Relaxed point defects in Zr6O11 (Pmm2)

Each is one defect in a periodic cell, named by the atoms that it adds and removes. Nearby atoms may have rearranged, and its site needn't be the most stable one. Unless it was free, the lattice is the bulk crystal's, which may come from another functional.

One interstitial O atom (O89Zr48), loosely relaxed in r2SCAN:
137
Lattice="7.174 -7.2078 0 -7.174 -7.2078 0 0 0 -15.6119" pbc="T T T"
Zr -3.586 -10.753 -15.601
Zr 3.572 -7.152 -15.596
Zr -0.005 -7.149 -15.594
Zr -0.015 -3.543 -15.602
O -0.025 -12.566 -14.62
O -0.014 -8.96 -14.593
O 3.593 -8.962 -14.591
O -3.599 -8.926 -14.578
O -3.57 -5.359 -14.622
O 0.015 -5.347 -14.593
O 3.566 -5.35 -14.593
O 0.012 -1.721 -14.578
O -5.382 -7.128 -14.139
O 1.783 -10.755 -14.036
O -1.841 -10.737 -13.993
O 1.792 -7.161 -13.952
O -1.788 -7.14 -13.994
O 5.377 -7.144 -13.981
O -1.747 -3.529 -13.993
O 1.793 -3.516 -13.955
Zr 1.79 -12.555 -13.074
Zr -5.385 -8.887 -13.072
Zr -1.772 -12.528 -13.034
Zr 1.787 -8.974 -13.004
Zr -1.841 -8.926 -13.019
Zr 5.413 -8.933 -13.011
Zr -1.823 -5.321 -13.034
Zr 1.79 -5.33 -13.01
O 0.037 -12.142 -12.083
O -3.635 -4.885 -12.103
O 3.617 -8.85 -11.997
O -0.046 -8.845 -11.998
O -0.032 -5.377 -11.986
O 3.611 -5.376 -11.987
O -3.652 -9.128 -11.928
O 0.059 -1.9 -11.929
O -5.379 -7.095 -11.536
Zr 0.062 -7.268 -10.455
Zr 3.534 -7.266 -10.459
Zr 0.014 -3.72 -10.462
Zr 3.58 -3.716 -10.463
Zr -0.014 -10.838 -10.432
Zr -3.588 -3.625 -10.432
Zr -3.577 -7.37 -10.343
Zr -0.025 -0.161 -10.344
O 0.082 -12.684 -9.492
O -3.7 -5.478 -9.505
O -3.607 -9.132 -9.356
O -0.044 -8.995 -9.374
O 3.601 -8.986 -9.368
O -0.079 -5.477 -9.39
O 3.631 -5.479 -9.386
O -0.009 -1.923 -9.358
O -1.728 -10.876 -8.878
O 1.785 -10.826 -8.872
O -5.395 -7.331 -8.853
O -1.939 -7.267 -8.887
O 5.492 -7.265 -8.894
O 1.771 -7.234 -8.935
O -1.906 -3.667 -8.865
O 1.772 -3.696 -8.875
Zr 1.786 -9.051 -7.856
Zr -5.39 -5.467 -7.903
Zr -1.801 -5.467 -7.856
Zr 5.372 -5.466 -7.856
Zr -1.789 -9.074 -7.841
Zr 1.785 -5.463 -7.832
Zr -1.819 -1.869 -7.843
Zr 1.781 -1.906 -7.802
O -0.003 -12.665 -6.84
O -3.588 -9.06 -6.772
O 3.567 -9.051 -6.785
O 0.002 -9.047 -6.789
O -3.605 -5.467 -6.843
O -0.015 -5.442 -6.799
O 3.583 -5.435 -6.798
O -0.023 -1.856 -6.772
O 1.785 -10.856 -6.28
O -1.796 -10.847 -6.267
O -5.393 -7.261 -6.272
O -1.792 -7.246 -6.278
O 1.787 -7.229 -6.281
O 5.36 -7.242 -6.28
O -1.81 -3.648 -6.261
O 1.784 -3.639 -6.247
Zr -3.602 -7.227 -5.251
Zr 0.002 -10.824 -5.245
Zr 3.566 -10.822 -5.243
Zr -0.01 -7.222 -5.232
Zr 3.579 -7.221 -5.229
Zr -0.024 -3.611 -5.218
Zr 3.591 -3.611 -5.219
Zr -0.007 -0.02 -5.248
O -0.01 -12.629 -4.223
O -3.595 -9.02 -4.182
O -0.009 -9.026 -4.195
O 3.579 -9.027 -4.194
O -3.597 -5.421 -4.221
O -0.007 -5.423 -4.193
O 3.578 -5.422 -4.193
O -0.01 -1.813 -4.181
O 1.784 -10.819 -3.663
O -5.389 -7.219 -3.677
O -1.796 -7.217 -3.654
O 5.366 -7.217 -3.651
O -1.808 -10.819 -3.645
O 1.787 -7.217 -3.644
O -1.794 -3.612 -3.642
O 1.786 -3.611 -3.627
Zr -5.388 -5.426 -2.653
Zr -1.795 -9.019 -2.625
Zr 1.786 -9.026 -2.629
Zr 5.367 -9.019 -2.622
Zr -1.788 -5.42 -2.628
Zr 1.785 -5.417 -2.616
Zr 5.36 -5.418 -2.626
Zr 1.786 -1.802 -2.621
O -0.009 -12.606 -1.613
O -3.586 -8.977 -1.578
O -0.001 -9 -1.586
O 3.572 -8.998 -1.586
O -3.593 -5.399 -1.613
O -0.003 -5.368 -1.583
O 3.573 -5.37 -1.582
O -0.016 -1.771 -1.576
O -5.389 -7.183 -1.092
O -1.8 -10.782 -1.02
O 1.788 -10.793 -1.042
O -1.782 -7.174 -1.032
O 1.785 -7.175 -1.009
O 5.355 -7.174 -1.025
O -1.803 -3.57 -1.018
O 1.787 -3.546 -0.994
Zr -3.603 -7.147 -0.054
Zr -0.002 -14.355 -0.048
Zr 0.002 -10.743 -0.01
Zr 3.571 -10.741 -0.01
